Relaxed structures: F-43m CdTe(111)B on P3121 GaPO4(0001)

4 cells of CdTe(111)B on 4 of GaPO4(0001), with [1-10] along [2-1-10]; the film is strained by +4.9% and +4.9% in the plane and −3.6% along its normal. The learned potential PET-MAD placed the film on the substrate, for up to three pairs of terminations. DFT then relaxed up to 6 Å on each side of the interface, with the rest of the substrate held and the rest of the film rigid, and the same atoms of each slab alone.

The strained slab of F-43m CdTe(111)B alone (24 Cd and 24 Te atoms), relaxed in r2SCAN+rVV10:
48
Lattice="-4.8423 8.3872 0 -4.8423 -8.3872 0 0 0 32" pbc="T T F"
Cd -1.315 -0.595 6.633
Te -3.792 6.438 6.595
Te -6.65 2.505 6.91
Te -4.071 -1.648 7.076
Te -1.762 2.338 7.101
Cd -4.353 3.903 7.843
Cd -6.758 -0.173 7.85
Cd -4.042 -4.564 8.004
Cd -3.08 0.43 8.694
Te -4.323 -4.436 10.838
Te -6.739 -0.251 10.756
Te -4.313 3.95 10.755
Te -1.897 -0.248 11.092
Cd -4.332 -7.228 11.651
Cd -6.753 -3.035 11.651
Cd -1.91 -3.035 11.651
Cd -4.332 1.159 11.651
Te -4.33 -7.228 14.484
Te -6.751 -3.034 14.484
Te -1.909 -3.034 14.484
Te -4.33 1.159 14.484
Cd -4.332 -1.637 15.283
Cd -6.753 2.557 15.283
Cd -1.91 2.557 15.283
Cd -4.332 6.75 15.283
Te -4.33 -1.637 18.116
Te -6.751 2.557 18.116
Te -1.909 2.557 18.116
Te -4.33 6.751 18.116
Cd -4.332 -4.433 18.915
Cd -6.753 -0.239 18.915
Cd -1.91 -0.239 18.915
Cd -4.332 3.954 18.915
Te -4.33 -4.432 21.748
Te -6.751 -0.239 21.748
Te -1.909 -0.239 21.748
Te -4.33 3.955 21.748
Cd -4.328 1.159 22.502
Cd -4.328 -7.243 22.565
Cd -6.761 -3.027 22.555
Cd -1.895 -3.027 22.557
Te -4.336 -7.381 25.405
Te -6.893 -2.953 25.394
Te -1.783 -2.956 25.394
Cd -4.338 -1.845 25.387
Te -4.336 1.162 25.363
Cd -6.931 2.662 25.389
Cd -1.74 2.665 25.382

The interface (24 Cd, 24 Ga, 96 O, 24 P and 24 Te atoms), relaxed in r2SCAN+rVV10:
192
Lattice="-4.8423 8.3872 0 -4.8423 -8.3872 0 0 0 60.48" pbc="T T F"
O -3.885 -2.095 7.848
O -1.464 2.099 7.848
O -6.316 2.332 8.101
O -3.895 6.525 8.101
O -4.115 -6.561 9.13
P -5.679 -6.438 9.146
O -1.693 -2.368 9.13
P -3.258 -2.245 9.146
Ga -7.645 3.088 9.116
Ga -5.223 7.281 9.116
O -6.507 -2.677 9.216
O -4.086 1.517 9.216
P -7.957 -2.513 9.307
P -5.536 1.681 9.307
O -3.637 -3.768 9.787
O -6.322 0.438 9.772
O -1.215 0.425 9.787
O -3.901 4.631 9.772
O -6.059 -5.518 10.332
O -3.638 -1.324 10.332
O -8.521 -1.362 10.408
O -6.099 2.831 10.408
Ga -5.096 -4.139 11.026
Ga -2.675 0.055 11.026
Ga -7.442 -0.014 11.117
Ga -5.021 4.179 11.117
O -6.072 -2.844 11.8
O -8.468 1.325 11.8
O -3.651 1.35 11.8
O -6.047 5.518 11.8
O -4.105 -4.752 12.504
O -1.684 -0.558 12.504
O -6.518 -0.537 12.598
O -4.097 3.657 12.598
P -3.514 -6.086 12.987
P -5.935 -1.893 12.987
P -1.093 -1.892 12.987
P -3.514 2.301 12.987
O -4.468 -1.696 13.38
O -6.889 2.497 13.38
O -2.047 2.497 13.38
O -4.468 6.691 13.38
O -4.245 -6.685 14.193
O -6.666 -2.492 14.193
O -1.823 -2.492 14.193
O -4.245 1.702 14.193
Ga -3.517 -2.295 14.826
Ga -5.938 1.898 14.826
Ga -1.096 1.898 14.826
Ga -3.517 6.092 14.826
O -4.194 -3.86 15.459
O -6.615 0.333 15.459
O -1.773 0.333 15.459
O -4.194 4.527 15.459
O -5.982 -5.366 16.272
O -8.403 -1.172 16.272
O -3.561 -1.172 16.272
O -5.982 3.021 16.272
P -5.078 -4.194 16.664
P -7.499 0 16.664
P -2.657 0 16.664
P -5.078 4.194 16.664
O -5.982 -3.021 17.057
O -8.403 1.172 17.057
O -3.561 1.172 17.057
O -5.982 5.366 17.057
O -4.194 -4.527 17.87
O -6.615 -0.333 17.87
O -1.773 -0.333 17.87
O -4.194 3.86 17.87
Ga -3.517 -6.092 18.503
Ga -5.938 -1.898 18.503
Ga -1.096 -1.898 18.503
Ga -3.517 2.295 18.503
O -4.245 -1.702 19.136
O -6.666 2.492 19.136
O -1.823 2.492 19.136
O -4.245 6.685 19.136
O -4.468 -6.691 19.949
O -6.889 -2.497 19.949
O -2.047 -2.497 19.949
O -4.468 1.696 19.949
P -3.514 -2.301 20.342
P -5.935 1.893 20.342
P -1.093 1.892 20.342
P -3.514 6.086 20.342
O -4.077 -3.67 20.734
O -6.498 0.524 20.734
O -1.656 0.524 20.734
O -4.077 4.718 20.734
O -6.089 -5.562 21.547
O -8.51 -1.369 21.547
O -3.668 -1.369 21.547
O -6.089 2.825 21.547
Ga -5.072 -4.194 22.18
Ga -7.493 0 22.18
Ga -2.65 0 22.18
Ga -5.072 4.194 22.18
O -6.089 -2.825 22.813
O -8.51 1.369 22.813
O -3.668 1.369 22.813
O -6.089 5.562 22.813
O -4.077 -4.718 23.626
O -6.499 -0.524 23.626
O -1.656 -0.524 23.626
O -4.077 3.67 23.626
P -3.528 -6.09 24.024
P -5.961 -1.905 24.042
P -1.097 -1.891 24.017
P -3.545 2.287 24.039
O -6.913 2.498 24.435
O -4.481 6.716 24.406
O -4.502 -1.729 24.516
O -2.08 2.458 24.495
O -4.288 -6.692 25.221
O -6.731 -2.525 25.207
O -1.855 -2.481 25.217
O -4.296 1.661 25.216
Ga -3.504 -2.391 25.91
Ga -1.109 1.783 25.887
Ga -5.987 1.856 25.878
Ga -3.567 6.1 25.871
O -4.303 4.519 26.344
O -6.68 0.281 26.445
O -4.177 -3.986 26.524
O -1.744 0.213 26.594
O -6.176 -5.313 27.34
O -8.461 -1.204 27.308
O -5.919 2.938 27.314
O -3.715 -1.127 27.415
P -7.678 0.085 27.642
P -5.239 4.306 27.577
P -5.083 -4.178 27.749
P -2.605 -0.013 27.843
O -5.975 -2.917 27.913
O -6.206 5.364 27.929
O -8.547 1.221 28.01
O -3.492 1.239 28.094
Ga -5.27 -1.39 28.649
Ga -2.829 2.878 28.637
O -6.693 -0.289 28.843
O -4.19 4.059 28.756
O -4.402 -4.524 29.015
O -1.855 -0.412 29.069
Te -6.705 2.567 30.371
Te -4.547 -1.668 31.091
Te -2.022 2.793 31.075
Cd -2.295 0.006 31.183
Cd -4.118 -4.569 31.296
Cd -6.482 0.288 31.783
Cd -4.671 3.461 31.889
Te -1.899 -0.25 34.116
Te -4.336 -4.436 34.244
Te -6.824 -0.219 34.499
Te -4.364 4.012 34.576
Cd -4.439 -7.17 35.134
Cd -6.677 -3.048 35.121
Cd -2.019 -2.972 35.131
Cd -4.286 1.126 35.131
Te -4.373 -7.215 37.966
Te -6.794 -3.022 37.966
Te -1.952 -3.022 37.966
Te -4.373 1.172 37.966
Cd -4.375 -1.624 38.765
Cd -6.796 2.569 38.765
Cd -1.954 2.569 38.765
Cd -4.375 6.763 38.765
Te -4.373 -1.624 41.598
Te -6.794 2.57 41.598
Te -1.952 2.57 41.598
Te -4.373 6.763 41.598
Cd -4.375 -4.42 42.397
Cd -6.796 -0.226 42.397
Cd -1.954 -0.226 42.397
Cd -4.375 3.967 42.397
Te -4.373 -4.42 45.23
Te -6.794 -0.226 45.23
Te -1.952 -0.226 45.23
Te -4.373 3.968 45.23
Cd -4.375 -7.216 46.029
Cd -6.796 -3.022 46.029
Cd -1.954 -3.022 46.029
Cd -4.375 1.172 46.029
Te -4.319 -7.309 48.885
Te -6.816 -3.003 48.94
Te -1.826 -2.959 48.866
Te -4.371 1.179 48.956
Cd -6.876 2.664 48.951
Cd -4.308 -1.707 49.063
Cd -1.844 2.551 49.07
Cd -4.219 6.73 50.251
Te -5.257 7.052 52.629

The strained slab of F-43m CdTe(111)B alone (24 Cd and 24 Te atoms), relaxed in r2SCAN+rVV10:
48
Lattice="-4.8423 8.3872 0 -4.8423 -8.3872 0 0 0 35.84" pbc="T T F"
Te -4.368 -1.665 6.85
Te -6.834 2.612 6.85
Te -1.903 2.613 6.85
Cd -4.367 -4.403 7.911
Cd -6.177 0.142 7.958
Cd -2.56 0.144 7.959
Cd -4.368 3.28 7.962
Te -4.375 -4.406 10.743
Te -6.81 -0.22 10.693
Te -1.942 -0.219 10.697
Te -4.375 3.998 10.698
Cd -4.375 -7.176 11.485
Cd -6.774 -3.016 11.486
Cd -1.975 -3.018 11.485
Cd -4.377 1.189 11.512
Te -4.375 -7.209 14.33
Te -6.796 -3.015 14.33
Te -1.954 -3.015 14.33
Te -4.375 1.178 14.33
Cd -4.377 -1.618 15.129
Cd -6.798 2.576 15.129
Cd -1.956 2.576 15.129
Cd -4.377 6.769 15.129
Te -4.375 -1.617 17.962
Te -6.796 2.576 17.962
Te -1.954 2.576 17.962
Te -4.375 6.77 17.962
Cd -4.377 -4.414 18.761
Cd -6.798 -0.22 18.761
Cd -1.956 -0.22 18.761
Cd -4.377 3.974 18.761
Te -4.375 -4.413 21.594
Te -6.796 -0.22 21.594
Te -1.954 -0.22 21.594
Te -4.375 3.974 21.594
Cd -4.377 -7.209 22.393
Cd -6.798 -3.016 22.393
Cd -1.956 -3.016 22.393
Cd -4.377 1.178 22.393
Te -4.321 -7.302 25.249
Te -1.828 -2.952 25.23
Te -6.818 -2.997 25.304
Te -4.373 1.185 25.32
Cd -6.878 2.67 25.315
Cd -4.31 -1.701 25.427
Cd -1.846 2.557 25.434
Cd -4.221 6.736 26.615
Te -5.259 7.058 28.994
